Relaxed point defects in ZnBeSe2 (Pm)

Each is one defect in a periodic cell, named by the atoms that it adds and removes. Nearby atoms may have rearranged, and its site needn't be the most stable one. Unless it was free, the lattice is the bulk crystal's, which may come from another functional.

Zn in place of one Se atom (Be48Se95Zn49, charge +2), relaxed in r2SCAN:
192
Lattice="0 7.6095 -6.2796 0 -7.6095 -6.2796 -39.9252 0 0" pbc="T T T"
Zn -25.935 0 -12.551
Se -29.078 -1.903 -10.322
Se -22.888 -1.902 -10.301
Se -32.57 0.001 -10.294
Se -19.395 0 -10.322
Se -12.76 0.001 -10.322
Se -6.554 0.002 -10.314
Se -29.079 1.903 -10.322
Se -22.888 1.902 -10.301
Se -35.603 -1.96 -10.166
Se -3.003 -1.878 -10.167
Se -3.005 1.881 -10.167
Se -35.604 1.963 -10.167
Se -16.305 -1.902 -10.105
Se -9.641 -1.903 -10.11
Se -25.979 0 -10.098
Se -16.305 1.902 -10.105
Se -9.643 1.903 -10.111
Zn -39.173 0.004 -9.987
Be -23.823 0 -9.453
Zn -36.885 -3.822 -9.36
Zn -30.231 -3.809 -9.409
Be -33.447 -1.913 -9.441
Be -27.014 -1.902 -9.424
Zn -20.597 -1.903 -9.414
Zn -13.978 -1.903 -9.403
Be -7.53 -1.903 -9.449
Zn -30.236 0 -9.409
Be -17.355 0 -9.431
Be -10.731 0 -9.437
Zn -4.343 -0.001 -9.378
Be -33.448 1.915 -9.44
Be -27.015 1.903 -9.424
Zn -20.597 1.902 -9.414
Zn -13.979 1.904 -9.403
Be -7.532 1.906 -9.449
Zn -36.885 3.824 -9.36
Zn -30.231 3.81 -9.409
Zn -0.834 -2.149 -9.336
Zn -36.522 0.001 -9.309
Zn -0.838 2.162 -9.332
Se -33.384 -5.706 -7.168
Se -27.179 -5.707 -7.173
Se -7.354 -5.703 -7.166
Se -23.676 -3.804 -7.162
Se -17.465 -3.805 -7.184
Se -10.844 -3.805 -7.189
Se -33.396 -1.9 -7.161
Se -27.178 -1.902 -7.173
Se -7.357 -1.9 -7.166
Se -23.674 0 -7.162
Se -17.464 0 -7.184
Se -10.843 0.001 -7.188
Se -33.395 1.901 -7.161
Se -27.179 1.902 -7.173
Se -7.358 1.902 -7.166
Se -23.676 3.804 -7.162
Se -17.465 3.805 -7.184
Se -10.844 3.806 -7.189
Se -33.384 5.707 -7.168
Se -27.178 5.708 -7.173
Se -7.354 5.705 -7.165
Se -20.582 -5.707 -6.962
Se -13.926 -5.707 -6.966
Se -36.991 -3.796 -6.973
Se -30.294 -3.804 -6.963
Se -4.295 -3.789 -7.019
Se -20.582 -1.902 -6.962
Se -13.927 -1.901 -6.967
Se -0.682 -1.874 -6.997
Se -37.013 0.001 -7.005
Se -30.294 0 -6.962
Se -4.297 -0.001 -6.976
Se -20.582 1.902 -6.962
Se -13.927 1.902 -6.967
Se -0.682 1.879 -6.994
Se -36.993 3.796 -6.973
Se -30.293 3.804 -6.963
Se -4.294 3.791 -7.016
Se -20.582 5.707 -6.962
Se -13.927 5.708 -6.966
Se -0.694 -5.682 -6.94
Se -0.694 5.684 -6.937
Zn -35.626 -5.685 -6.313
Be -29.202 -5.707 -6.292
Be -22.717 -5.706 -6.31
Zn -16.28 -5.707 -6.259
Zn -9.677 -5.706 -6.281
Zn -3.086 -5.707 -6.294
Zn -39.296 -3.773 -6.266
Be -32.402 -3.803 -6.303
Zn -25.937 -3.805 -6.271
Be -19.517 -3.805 -6.294
Be -12.903 -3.804 -6.29
Be -6.445 -3.8 -6.32
Zn -35.641 -1.907 -6.27
Be -29.201 -1.902 -6.291
Be -22.717 -1.903 -6.31
Zn -16.281 -1.903 -6.259
Zn -9.679 -1.903 -6.281
Be -32.403 0.001 -6.301
Zn -25.935 0 -6.271
Be -19.516 0 -6.295
Be -12.902 0 -6.29
Be -6.454 0.002 -6.308
Zn -35.64 1.907 -6.269
Be -29.202 1.901 -6.291
Be -22.716 1.903 -6.31
Zn -16.281 1.903 -6.259
Zn -9.68 1.904 -6.28
Zn -39.296 3.776 -6.264
Be -32.402 3.804 -6.303
Zn -25.937 3.805 -6.271
Be -19.517 3.805 -6.294
Be -12.903 3.805 -6.29
Be -6.446 3.802 -6.32
Zn -35.627 5.686 -6.312
Be -29.202 5.707 -6.292
Be -22.717 5.706 -6.31
Zn -16.281 5.707 -6.259
Zn -9.677 5.707 -6.281
Zn -3.086 5.71 -6.294
Zn -3.05 -1.902 -6.24
Zn -39.305 0.002 -6.228
Zn -3.05 1.902 -6.239
Se -32.563 -3.795 -4.017
Se -19.395 -3.805 -4.043
Se -12.758 -3.803 -4.043
Se -6.545 -3.802 -4.037
Se -29.078 -1.896 -4.042
Se -22.887 -1.902 -4.022
Se -32.575 0 -4.019
Se -19.396 0 -4.043
Se -12.758 0 -4.042
Se -6.533 0.001 -4.03
Se -29.077 1.898 -4.042
Se -22.887 1.902 -4.021
Se -32.564 3.796 -4.016
Se -19.395 3.805 -4.043
Se -12.759 3.804 -4.043
Se -6.545 3.803 -4.037
Se -39.223 -3.837 -3.853
Se -39.224 3.842 -3.853
Se -25.979 -3.804 -3.818
Se -35.645 -1.887 -3.846
Se -16.305 -1.902 -3.826
Se -9.638 -1.901 -3.831
Se -2.906 -1.91 -3.843
Se -39.231 0.001 -3.831
Se -25.978 0 -3.819
Se -35.645 1.888 -3.846
Se -16.306 1.902 -3.825
Se -9.638 1.903 -3.83
Se -2.908 1.913 -3.842
Se -25.979 3.804 -3.818
Be -23.822 -3.804 -3.174
Be -17.355 -3.805 -3.152
Be -10.729 -3.803 -3.158
Zn -4.308 -3.778 -3.157
Be -33.488 -1.897 -3.171
Be -7.525 -1.898 -3.17
Be -23.822 0 -3.173
Be -17.356 0 -3.152
Be -10.728 0.001 -3.158
Zn -4.276 0.001 -3.173
Be -33.488 1.898 -3.17
Be -7.525 1.9 -3.17
Be -23.822 3.804 -3.174
Be -17.355 3.805 -3.152
Be -10.73 3.805 -3.158
Zn -4.308 3.782 -3.159
Be -27.015 -1.902 -3.144
Zn -20.596 -1.903 -3.135
Zn -13.979 -1.902 -3.123
Zn -0.614 -1.901 -3.09
Zn -36.9 0.001 -3.077
Zn -30.251 0.001 -3.131
Be -27.014 1.901 -3.144
Zn -20.597 1.903 -3.135
Zn -13.979 1.902 -3.123
Zn -0.614 1.904 -3.092
Se -23.673 0 -0.882
Se -17.463 0 -0.904
Se -10.842 0.001 -0.909
Se -4.309 0.002 -0.75
Se -30.294 0 -0.682
Se -36.995 0.001 -0.638
Zn -39.327 0.002 -0.192
Be -32.403 0 -0.024
Be -19.516 0 -0.015
Be -12.902 0 -0.01
Be -6.449 0.001 -0.043

Zn in place of one Se atom (Be48Se95Zn49, charge -2), relaxed in r2SCAN:
192
Lattice="0 7.6095 -6.2796 0 -7.6095 -6.2796 -39.9252 0 0" pbc="T T T"
Be -32.457 0.008 -12.494
Zn -25.978 0.003 -12.508
Zn -0.519 0.011 -11.599
Se -12.775 -0.004 -10.361
Se -6.551 -0.007 -10.379
Se -22.876 -1.9 -10.279
Se -19.389 0.001 -10.316
Se -22.876 1.905 -10.278
Se -3.021 -1.963 -10.186
Se -29.059 -1.899 -10.245
Se -9.661 -1.908 -10.158
Se -32.54 0.008 -10.198
Se -29.059 1.916 -10.244
Se -9.662 1.895 -10.157
Se -2.996 1.938 -10.178
Se -35.517 -1.928 -10.061
Se -16.312 -1.904 -10.121
Se -25.956 0.004 -10.053
Se -16.312 1.902 -10.121
Se -35.522 1.951 -10.059
Zn -38.893 -0.058 -9.876
Zn -0.483 -1.882 -9.799
Zn -0.412 1.841 -9.783
Be -7.482 -1.906 -9.528
Be -10.704 -0.006 -9.482
Zn -4.205 -0.004 -9.495
Be -7.483 1.893 -9.53
Be -27.038 -1.897 -9.381
Zn -20.599 -1.901 -9.409
Zn -13.953 -1.908 -9.444
Be -23.833 0.003 -9.42
Be -17.345 -0.001 -9.438
Be -27.038 1.907 -9.381
Zn -20.599 1.903 -9.409
Zn -13.953 1.9 -9.445
Zn -30.291 -3.811 -9.333
Zn -36.941 -3.747 -9.335
Be -33.48 -1.934 -9.348
Zn -30.301 0.008 -9.34
Be -33.485 1.949 -9.346
Zn -36.923 3.789 -9.34
Zn -30.294 3.827 -9.332
Zn -36.737 0.015 -9.247
Se -7.362 -5.712 -7.23
Se -17.465 -3.807 -7.186
Se -10.85 -3.809 -7.225
Se -7.366 -1.896 -7.233
Se -0.644 -1.877 -7.231
Se -17.465 -0.001 -7.187
Se -10.859 -0.006 -7.229
Se -7.369 1.883 -7.233
Se -0.64 1.879 -7.226
Se -17.466 3.804 -7.186
Se -10.85 3.8 -7.225
Se -7.36 5.697 -7.23
Se -33.396 -5.703 -7.053
Se -27.165 -5.704 -7.126
Se -23.671 -3.803 -7.128
Se -4.333 -3.773 -7.08
Se -33.385 -1.905 -7.056
Se -27.167 -1.899 -7.127
Se -23.672 0.002 -7.127
Se -4.285 -0.008 -7.065
Se -33.385 1.922 -7.054
Se -27.167 1.906 -7.128
Se -23.671 3.807 -7.128
Se -4.332 3.759 -7.083
Se -33.397 5.722 -7.053
Se -27.165 5.711 -7.126
Se -20.573 -5.707 -6.953
Se -13.93 -5.711 -7.005
Se -0.753 -5.72 -6.988
Se -20.574 -1.902 -6.954
Se -13.933 -1.908 -7.005
Se -20.574 1.902 -6.954
Se -13.932 1.898 -7.005
Se -20.573 5.707 -6.953
Se -13.93 5.702 -7.004
Se -0.754 5.724 -6.981
Se -36.996 -3.801 -6.926
Se -30.271 -3.802 -6.879
Se -30.282 0.007 -6.883
Se -36.994 3.823 -6.93
Se -30.271 3.814 -6.879
Se -36.885 0.016 -6.832
Be -6.4 -3.794 -6.375
Zn -2.897 -1.903 -6.389
Be -6.364 -0.006 -6.371
Zn -2.898 1.888 -6.39
Be -6.399 3.778 -6.376
Be -22.72 -5.705 -6.293
Zn -16.252 -5.709 -6.28
Zn -9.603 -5.712 -6.334
Zn -3.056 -5.653 -6.299
Zn -39.388 -3.761 -6.281
Be -19.508 -3.805 -6.292
Be -12.868 -3.809 -6.332
Be -22.719 -1.901 -6.293
Zn -16.254 -1.904 -6.28
Zn -9.606 -1.902 -6.334
Zn -39.308 0 -6.318
Be -19.508 0 -6.292
Be -12.874 -0.005 -6.331
Be -22.72 1.904 -6.293
Zn -16.253 1.901 -6.28
Zn -9.609 1.892 -6.335
Zn -39.384 3.764 -6.278
Be -19.508 3.804 -6.292
Be -12.868 3.8 -6.332
Zn -3.061 5.645 -6.309
Be -22.719 5.709 -6.293
Zn -16.252 5.706 -6.28
Zn -9.601 5.704 -6.335
Zn -35.776 -5.78 -6.204
Be -29.231 -5.704 -6.217
Be -32.452 -3.799 -6.219
Zn -25.979 -3.802 -6.229
Be -29.234 -1.895 -6.219
Be -32.463 0.008 -6.216
Zn -25.979 0.003 -6.229
Be -29.233 1.906 -6.219
Be -32.453 3.817 -6.219
Zn -25.979 3.807 -6.229
Be -29.231 5.716 -6.218
Zn -35.779 5.804 -6.205
Zn -35.719 -1.923 -6.129
Zn -35.715 1.951 -6.119
Se -12.77 -3.809 -4.082
Se -6.584 -3.796 -4.099
Se -12.78 -0.005 -4.081
Se -6.536 -0.008 -4.09
Se -12.77 3.801 -4.082
Se -6.589 3.779 -4.1
Se -19.39 -3.805 -4.037
Se -29.05 -1.89 -3.969
Se -22.875 -1.901 -3.999
Se -2.919 -1.915 -3.962
Se -19.39 0 -4.037
Se -29.05 1.904 -3.969
Se -22.874 1.906 -3.999
Se -2.916 1.896 -3.964
Se -19.39 3.806 -4.038
Se -32.526 -3.769 -3.926
Se -39.206 -3.645 -3.886
Se -9.666 -1.9 -3.877
Se -39.23 -0.015 -3.895
Se -32.558 0.01 -3.921
Se -9.667 1.888 -3.878
Se -39.218 3.627 -3.886
Se -32.523 3.782 -3.926
Se -25.958 -3.799 -3.774
Se -16.313 -1.904 -3.842
Se -25.948 0.004 -3.774
Se -16.312 1.902 -3.842
Se -25.958 3.808 -3.774
Se -35.621 -1.867 -3.71
Se -35.631 1.898 -3.701
Be -17.347 -3.806 -3.158
Be -10.699 -3.809 -3.2
Zn -4.253 -3.784 -3.226
Zn -13.954 -1.91 -3.164
Be -7.49 -1.901 -3.244
Be -17.346 -0.001 -3.159
Be -10.712 -0.006 -3.2
Zn -4.177 -0.009 -3.238
Zn -13.954 1.901 -3.164
Be -7.492 1.885 -3.244
Be -17.347 3.804 -3.158
Be -10.699 3.798 -3.2
Zn -4.264 3.752 -3.222
Be -23.834 -3.802 -3.141
Be -27.032 -1.893 -3.1
Zn -20.598 -1.903 -3.128
Zn -0.617 -1.846 -3.076
Zn -30.309 0.007 -3.063
Be -23.828 0.002 -3.14
Zn -0.61 1.816 -3.082
Be -27.032 1.902 -3.101
Zn -20.598 1.903 -3.129
Be -23.834 3.807 -3.141
Be -33.534 -1.888 -3.048
Be -33.539 1.907 -3.047
Zn -36.979 0.008 -2.871
Se -17.465 -0.001 -0.907
Se -10.853 -0.004 -0.946
Se -23.671 0.002 -0.847
Se -4.299 -0.003 -0.808
Se -30.277 0.006 -0.605
Se -37.203 0.013 -0.487
Be -12.869 -0.005 -0.051
Be -6.374 -0.007 -0.103
Be -19.508 0 -0.012

Zn in place of one Se atom (Be48Se95Zn49, charge +1, atomic moments summing to 0.5 μB), relaxed in r2SCAN:
192
Lattice="0 7.6095 -6.2796 0 -7.6095 -6.2796 -39.9252 0 0" pbc="T T T"
Zn -25.943 0 -12.552
Se -29.068 -1.903 -10.315
Se -22.886 -1.903 -10.3
Se -32.552 0.001 -10.289
Se -19.392 0 -10.323
Se -12.766 0.001 -10.325
Se -6.58 0.001 -10.319
Se -29.068 1.904 -10.315
Se -22.886 1.903 -10.3
Se -3.048 -1.892 -10.151
Se -3.048 1.893 -10.151
Se -35.557 -1.967 -10.139
Se -16.307 -1.902 -10.108
Se -9.653 -1.905 -10.111
Se -25.974 0 -10.1
Se -16.307 1.902 -10.108
Se -9.653 1.906 -10.11
Se -35.557 1.969 -10.139
Zn -39.051 0.001 -9.992
Be -7.528 -1.905 -9.455
Zn -36.675 0.001 -9.455
Be -23.829 0 -9.453
Be -7.529 1.907 -9.456
Zn -36.933 -3.798 -9.385
Zn -30.243 -3.814 -9.408
Be -33.447 -1.918 -9.431
Be -27.018 -1.903 -9.423
Zn -20.599 -1.902 -9.418
Zn -13.973 -1.902 -9.407
Zn -0.81 -1.808 -9.383
Zn -30.252 0 -9.407
Be -17.353 0 -9.432
Be -10.728 0 -9.439
Zn -4.349 0.001 -9.398
Zn -0.808 1.814 -9.385
Be -33.446 1.92 -9.431
Be -27.018 1.903 -9.423
Zn -20.599 1.902 -9.418
Zn -13.973 1.903 -9.407
Zn -36.933 3.799 -9.384
Zn -30.243 3.815 -9.408
Se -33.385 -5.705 -7.163
Se -27.173 -5.708 -7.171
Se -7.36 -5.703 -7.169
Se -23.671 -3.805 -7.162
Se -17.466 -3.805 -7.184
Se -10.844 -3.804 -7.189
Se -27.173 -1.901 -7.171
Se -7.359 -1.899 -7.169
Se -23.67 0 -7.162
Se -17.466 0 -7.183
Se -10.845 0.001 -7.189
Se -27.173 1.901 -7.171
Se -7.359 1.901 -7.169
Se -23.671 3.805 -7.162
Se -17.466 3.805 -7.184
Se -10.844 3.805 -7.189
Se -33.385 5.706 -7.163
Se -27.173 5.708 -7.171
Se -7.36 5.704 -7.169
Se -33.393 -1.902 -7.147
Se -33.393 1.904 -7.147
Se -20.581 -5.707 -6.965
Se -13.928 -5.706 -6.97
Se -37.004 -3.798 -6.985
Se -30.284 -3.803 -6.958
Se -4.295 -3.793 -7.005
Se -20.581 -1.903 -6.965
Se -13.929 -1.902 -6.97
Se -0.677 -1.883 -6.992
Se -37.009 0.001 -7.046
Se -30.288 0 -6.956
Se -4.297 0.001 -6.984
Se -20.58 1.903 -6.965
Se -13.929 1.903 -6.97
Se -0.676 1.886 -6.993
Se -37.005 3.799 -6.985
Se -30.284 3.804 -6.958
Se -4.294 3.795 -7.004
Se -20.581 5.707 -6.965
Se -13.929 5.707 -6.97
Se -0.691 -5.695 -6.936
Se -0.691 5.698 -6.936
Zn -35.638 -5.66 -6.274
Be -29.208 -5.706 -6.286
Be -22.718 -5.706 -6.31
Zn -16.276 -5.707 -6.263
Zn -9.657 -5.706 -6.283
Zn -3.068 -5.714 -6.27
Be -32.41 -3.8 -6.299
Zn -25.945 -3.805 -6.273
Be -19.516 -3.805 -6.295
Be -12.894 -3.804 -6.295
Be -6.43 -3.799 -6.317
Zn -35.679 -1.888 -6.29
Be -29.208 -1.9 -6.285
Be -22.717 -1.903 -6.311
Zn -16.276 -1.902 -6.263
Zn -9.656 -1.901 -6.284
Be -32.417 0.001 -6.297
Zn -25.943 0 -6.273
Be -19.517 0 -6.296
Be -12.895 0 -6.295
Be -6.432 0.001 -6.309
Zn -35.679 1.89 -6.291
Be -29.208 1.901 -6.285
Be -22.717 1.903 -6.311
Zn -16.276 1.903 -6.263
Zn -9.656 1.902 -6.284
Be -32.41 3.802 -6.299
Zn -25.945 3.805 -6.273
Be -19.517 3.805 -6.296
Be -12.894 3.805 -6.295
Be -6.43 3.801 -6.317
Zn -35.638 5.662 -6.274
Be -29.208 5.707 -6.286
Be -22.718 5.707 -6.31
Zn -16.276 5.707 -6.263
Zn -9.657 5.707 -6.284
Zn -3.068 5.716 -6.27
Zn -39.303 -3.787 -6.233
Zn -3.024 -1.898 -6.244
Zn -39.295 0.001 -6.219
Zn -3.023 1.899 -6.244
Zn -39.303 3.79 -6.233
Se -32.544 -3.788 -4.01
Se -19.392 -3.805 -4.043
Se -12.767 -3.802 -4.046
Se -6.553 -3.797 -4.035
Se -29.069 -1.89 -4.035
Se -22.884 -1.902 -4.02
Se -32.584 0.001 -4.011
Se -19.393 0 -4.044
Se -12.765 0 -4.046
Se -6.525 0.001 -4.028
Se -29.069 1.891 -4.036
Se -22.884 1.902 -4.02
Se -32.544 3.789 -4.01
Se -19.393 3.805 -4.043
Se -12.767 3.803 -4.046
Se -6.553 3.799 -4.035
Se -35.661 -1.902 -3.855
Se -35.661 1.903 -3.856
Se -39.283 -3.948 -3.826
Se -25.975 -3.803 -3.82
Se -16.308 -1.902 -3.829
Se -9.647 -1.898 -3.831
Se -2.896 -1.914 -3.842
Se -39.232 0.002 -3.815
Se -25.97 0 -3.819
Se -16.308 1.902 -3.829
Se -9.647 1.9 -3.831
Se -2.896 1.916 -3.842
Se -25.975 3.803 -3.82
Se -39.284 3.953 -3.826
Be -23.829 -3.804 -3.174
Be -17.354 -3.805 -3.153
Be -10.728 -3.802 -3.161
Be -33.514 -1.903 -3.167
Be -7.518 -1.897 -3.177
Be -23.826 0 -3.173
Be -17.354 0 -3.153
Be -10.727 0.001 -3.16
Zn -4.237 0.001 -3.172
Be -33.514 1.905 -3.167
Be -7.518 1.899 -3.177
Be -23.829 3.804 -3.174
Be -17.354 3.805 -3.153
Be -10.728 3.803 -3.161
Zn -4.297 -3.764 -3.143
Be -27.019 -1.898 -3.143
Zn -20.598 -1.903 -3.138
Zn -13.975 -1.901 -3.127
Zn -0.578 -1.947 -3.087
Zn -36.898 0.001 -3.079
Zn -30.283 0 -3.127
Be -27.019 1.899 -3.143
Zn -20.598 1.903 -3.138
Zn -13.975 1.901 -3.127
Zn -0.578 1.952 -3.087
Zn -4.298 3.764 -3.144
Se -23.669 0 -0.882
Se -17.466 0 -0.904
Se -10.845 0.001 -0.909
Se -30.287 0 -0.677
Se -4.311 0.001 -0.749
Se -36.969 0.001 -0.642
Zn -39.303 0.001 -0.151
Be -32.412 0.001 -0.02
Be -19.517 0 -0.016
Be -12.895 0 -0.015
Be -6.439 0.001 -0.045

Zn in place of one Se atom (Be48Se95Zn49, charge -1, atomic moments summing to 0.6 μB), relaxed in r2SCAN:
192
Lattice="0 7.6095 -6.2796 0 -7.6095 -6.2796 -39.9252 0 0" pbc="T T T"
Be -32.446 0.007 -12.495
Zn -25.966 0.002 -12.51
Zn -0.484 0.003 -11.73
Se -12.764 -0.004 -10.358
Se -6.552 -0.006 -10.38
Se -29.064 -1.899 -10.253
Se -22.88 -1.9 -10.277
Se -19.387 0.001 -10.316
Se -29.065 1.911 -10.251
Se -22.88 1.905 -10.277
Se -9.652 -1.911 -10.155
Se -3.041 -1.938 -10.214
Se -32.543 0.007 -10.198
Se -9.653 1.9 -10.154
Se -3.03 1.927 -10.209
Se -35.516 -1.935 -10.066
Se -16.307 -1.904 -10.122
Se -25.963 0.004 -10.056
Se -35.518 1.947 -10.065
Se -16.308 1.902 -10.122
Zn -38.837 -0.033 -9.95
Zn -0.617 -1.804 -9.719
Zn -0.59 1.783 -9.72
Be -7.493 -1.907 -9.522
Be -10.706 -0.006 -9.48
Zn -4.257 -0.003 -9.483
Be -7.493 1.896 -9.524
Be -33.464 -1.936 -9.351
Be -27.034 -1.897 -9.38
Zn -20.597 -1.901 -9.408
Zn -13.958 -1.906 -9.44
Be -23.833 0.003 -9.421
Be -17.345 -0.001 -9.435
Be -27.034 1.906 -9.381
Zn -20.597 1.903 -9.409
Zn -13.958 1.898 -9.44
Zn -30.271 -3.81 -9.337
Zn -36.927 -3.747 -9.33
Zn -30.287 0.005 -9.342
Be -33.466 1.948 -9.349
Zn -36.92 3.765 -9.332
Zn -30.272 3.823 -9.337
Zn -36.686 0.008 -9.244
Se -7.358 -5.707 -7.227
Se -17.466 -3.806 -7.185
Se -10.843 -3.809 -7.225
Se -7.365 -1.895 -7.228
Se -0.632 -1.86 -7.206
Se -17.465 -0.001 -7.185
Se -10.85 -0.004 -7.228
Se -7.365 1.884 -7.23
Se -0.628 1.86 -7.208
Se -17.466 3.804 -7.185
Se -10.843 3.798 -7.225
Se -7.357 5.695 -7.225
Se -33.408 -5.708 -7.058
Se -27.169 -5.704 -7.126
Se -23.673 -3.803 -7.13
Se -4.324 -3.758 -7.083
Se -33.384 -1.906 -7.059
Se -27.172 -1.9 -7.127
Se -23.672 0.002 -7.128
Se -4.282 -0.007 -7.058
Se -33.389 1.92 -7.057
Se -27.172 1.906 -7.127
Se -4.321 3.743 -7.083
Se -23.673 3.807 -7.13
Se -33.406 5.721 -7.058
Se -27.169 5.71 -7.126
Se -20.575 -5.706 -6.955
Se -13.925 -5.711 -7
Se -0.753 -5.7 -6.986
Se -20.575 -1.902 -6.955
Se -13.927 -1.907 -7
Se -20.576 1.903 -6.955
Se -13.927 1.899 -7
Se -20.575 5.707 -6.955
Se -13.926 5.703 -6.999
Se -0.753 5.702 -6.984
Se -36.996 -3.8 -6.923
Se -30.281 -3.805 -6.883
Se -30.289 0.005 -6.886
Se -36.996 3.817 -6.924
Se -30.28 3.815 -6.883
Se -36.884 0.008 -6.84
Be -6.41 -3.79 -6.376
Zn -2.911 -1.893 -6.373
Be -6.383 -0.006 -6.369
Zn -2.907 1.876 -6.374
Be -6.408 3.777 -6.376
Be -22.719 -5.704 -6.291
Zn -16.259 -5.708 -6.279
Zn -9.621 -5.712 -6.329
Zn -3.083 -5.656 -6.34
Zn -39.358 -3.759 -6.276
Be -19.511 -3.805 -6.29
Be -12.873 -3.809 -6.329
Be -22.719 -1.901 -6.292
Zn -16.26 -1.905 -6.278
Zn -9.625 -1.902 -6.329
Zn -39.272 0 -6.293
Be -19.511 0 -6.29
Be -12.878 -0.004 -6.329
Be -22.719 1.905 -6.291
Zn -16.26 1.902 -6.278
Zn -9.624 1.893 -6.33
Zn -39.357 3.761 -6.276
Be -19.511 3.805 -6.29
Be -12.873 3.8 -6.329
Zn -3.085 5.649 -6.346
Be -22.718 5.708 -6.291
Zn -16.259 5.705 -6.279
Zn -9.621 5.701 -6.331
Zn -35.76 -5.789 -6.212
Be -29.225 -5.706 -6.224
Be -32.443 -3.804 -6.219
Zn -25.969 -3.802 -6.23
Be -29.228 -1.897 -6.226
Be -32.449 0.007 -6.214
Zn -25.969 0.003 -6.232
Be -29.228 1.907 -6.225
Be -32.442 3.816 -6.22
Zn -25.969 3.807 -6.23
Be -29.226 5.716 -6.225
Zn -35.757 5.806 -6.214
Zn -35.686 -1.926 -6.133
Zn -35.692 1.943 -6.125
Se -12.764 -3.809 -4.079
Se -6.559 -3.797 -4.096
Se -12.77 -0.004 -4.079
Se -6.521 -0.007 -4.088
Se -12.764 3.802 -4.079
Se -6.562 3.785 -4.096
Se -19.387 -3.805 -4.036
Se -29.058 -1.89 -3.976
Se -22.878 -1.9 -3.998
Se -2.886 -1.911 -3.952
Se -19.387 0 -4.036
Se -29.058 1.901 -3.976
Se -22.878 1.905 -3.998
Se -2.888 1.904 -3.953
Se -19.387 3.806 -4.036
Se -39.241 -3.773 -3.87
Se -32.525 -3.768 -3.927
Se -9.649 -1.9 -3.874
Se -39.213 -0.005 -3.873
Se -32.573 0.007 -3.921
Se -9.65 1.889 -3.874
Se -39.247 3.764 -3.87
Se -32.524 3.779 -3.927
Se -25.967 -3.8 -3.775
Se -16.307 -1.903 -3.842
Se -25.958 0.004 -3.777
Se -16.307 1.902 -3.842
Se -25.967 3.808 -3.775
Se -35.647 -1.883 -3.708
Se -35.651 1.898 -3.702
Zn -4.186 -0.004 -3.253
Be -17.345 -3.805 -3.156
Be -10.705 -3.805 -3.199
Zn -4.258 -3.757 -3.222
Zn -13.958 -1.908 -3.16
Be -7.49 -1.901 -3.239
Be -17.345 0 -3.156
Be -10.712 -0.005 -3.199
Zn -13.958 1.9 -3.16
Be -7.491 1.888 -3.24
Zn -4.264 3.747 -3.221
Be -17.345 3.804 -3.156
Be -10.705 3.795 -3.199
Be -23.835 -3.802 -3.144
Be -33.534 -1.896 -3.054
Be -27.03 -1.893 -3.1
Zn -20.597 -1.902 -3.128
Zn -0.573 -1.872 -3.095
Zn -30.302 0.006 -3.068
Be -23.829 0.003 -3.141
Be -33.535 1.909 -3.054
Be -27.03 1.902 -3.1
Zn -20.596 1.903 -3.128
Zn -0.574 1.86 -3.096
Be -23.835 3.807 -3.144
Zn -36.948 0.004 -2.85
Se -17.465 -0.001 -0.905
Se -10.844 -0.005 -0.945
Se -23.671 0.002 -0.848
Se -4.305 -0.003 -0.823
Se -30.288 0.006 -0.611
Se -37.218 0.007 -0.468
Be -6.393 -0.005 -0.107
Be -19.511 0 -0.01
Be -12.874 -0.004 -0.048
